Relaxed structures: P42/mnm MnF2(100) on F-43m CdTe(110)

2 cells of MnF2(100) on 1 of CdTe(110), with [010] along [1-10]; the film is strained by −0.8% and −4.5% in the plane and +2.9% along its normal. The learned potential PET-MAD placed the film on the substrate, for up to three pairs of terminations. DFT then relaxed up to 6 Å on each side of the interface, with the rest of the substrate held and the rest of the film rigid, and the same atoms of each slab alone.

The interface (10 Cd, 32 F, 16 Mn and 10 Te atoms), relaxed in r2SCAN+rVV10:
68
Lattice="4.6152 0 0 0 6.5269 0 0 0 56" pbc="T T F"
Te 4.613 5.041 6.971
Cd 2.304 3.733 7.777
Cd 4.614 6.459 9.391
Te 2.305 1.579 9.519
Cd 2.308 3.264 11.781
Te 0 4.895 11.781
Cd 0 0 14.089
Te 2.308 1.632 14.089
Cd 2.308 3.264 16.397
Te 0 4.895 16.397
Cd 0 0 18.704
Te 2.308 1.632 18.704
Cd 2.308 3.264 21.012
Te 0 4.895 21.012
Cd 0 0 23.319
Te 2.308 1.632 23.319
Cd 2.262 3.237 25.64
Te 4.583 4.832 25.553
Cd 0.107 0.321 27.417
Te 2.418 1.744 27.981
F 0.16 6.286 29.697
F 0.106 3.191 29.826
Mn 1.019 1.512 30.551
Mn 1.043 4.726 30.689
F 2.033 6.385 31.501
F 2.037 3.109 31.579
F 4.343 1.464 32.18
F 4.337 4.761 32.251
Mn 3.388 3.103 33.142
Mn 3.355 6.387 33.139
F 2.441 1.482 34.109
F 2.431 4.745 34.102
F 0.134 3.11 34.696
F 0.129 6.381 34.692
Mn 1.063 1.482 35.67
Mn 1.063 4.745 35.67
F 1.968 3.113 36.646
F 1.968 6.377 36.646
F 4.276 1.482 37.183
F 4.276 4.745 37.183
Mn 3.371 3.113 38.159
Mn 3.371 6.377 38.159
F 2.466 1.482 39.135
F 2.466 4.745 39.135
F 0.159 3.113 39.672
F 0.159 6.377 39.672
Mn 1.063 1.482 40.647
Mn 1.063 4.745 40.647
F 1.968 3.113 41.623
F 1.968 6.377 41.623
F 4.276 1.482 42.16
F 4.276 4.745 42.16
Mn 3.371 3.113 43.136
Mn 3.371 6.377 43.136
F 2.466 1.482 44.112
F 2.466 4.745 44.112
F 0.159 3.113 44.649
F 0.159 6.377 44.649
Mn 1.063 1.482 45.625
Mn 1.063 4.745 45.625
F 1.968 3.113 46.601
F 1.968 6.377 46.601
F 4.276 1.482 47.138
F 4.276 4.745 47.138
Mn 3.371 3.113 48.114
Mn 3.371 6.377 48.114
F 2.466 1.482 49.09
F 2.466 4.745 49.09

The strained slab of P42/mnm MnF2(100) alone (32 F and 16 Mn atoms), relaxed in r2SCAN+rVV10:
48
Lattice="4.6152 0 0 0 6.5269 0 0 0 33.6" pbc="T T F"
F 0.276 3.113 7.092
F 0.276 6.376 7.092
Mn 0.995 1.481 8.015
Mn 0.995 4.744 8.015
F 2.028 3.112 8.958
F 2.028 6.375 8.958
F 4.314 1.48 9.611
F 4.314 4.744 9.611
Mn 3.358 3.112 10.551
Mn 3.358 6.375 10.551
F 2.445 1.48 11.525
F 2.445 4.744 11.525
F 0.137 3.112 12.09
F 0.137 6.375 12.09
Mn 1.068 1.48 13.067
Mn 1.068 4.744 13.067
F 1.973 3.112 14.043
F 1.973 6.375 14.043
F 4.28 1.48 14.58
F 4.28 4.744 14.58
Mn 3.375 3.112 15.556
Mn 3.375 6.375 15.556
F 2.47 1.48 16.532
F 2.47 4.744 16.532
F 0.163 3.112 17.069
F 0.163 6.375 17.069
Mn 1.068 1.48 18.044
Mn 1.068 4.744 18.044
F 1.973 3.112 19.02
F 1.973 6.375 19.02
F 4.28 1.48 19.557
F 4.28 4.744 19.557
Mn 3.375 3.112 20.533
Mn 3.375 6.375 20.533
F 2.47 1.48 21.509
F 2.47 4.744 21.509
F 0.163 3.112 22.046
F 0.163 6.375 22.046
Mn 1.068 1.48 23.022
Mn 1.068 4.744 23.022
F 1.973 3.112 23.998
F 1.973 6.375 23.998
F 4.28 1.48 24.535
F 4.28 4.744 24.535
Mn 3.375 3.112 25.511
Mn 3.375 6.375 25.511
F 2.47 1.48 26.487
F 2.47 4.744 26.487
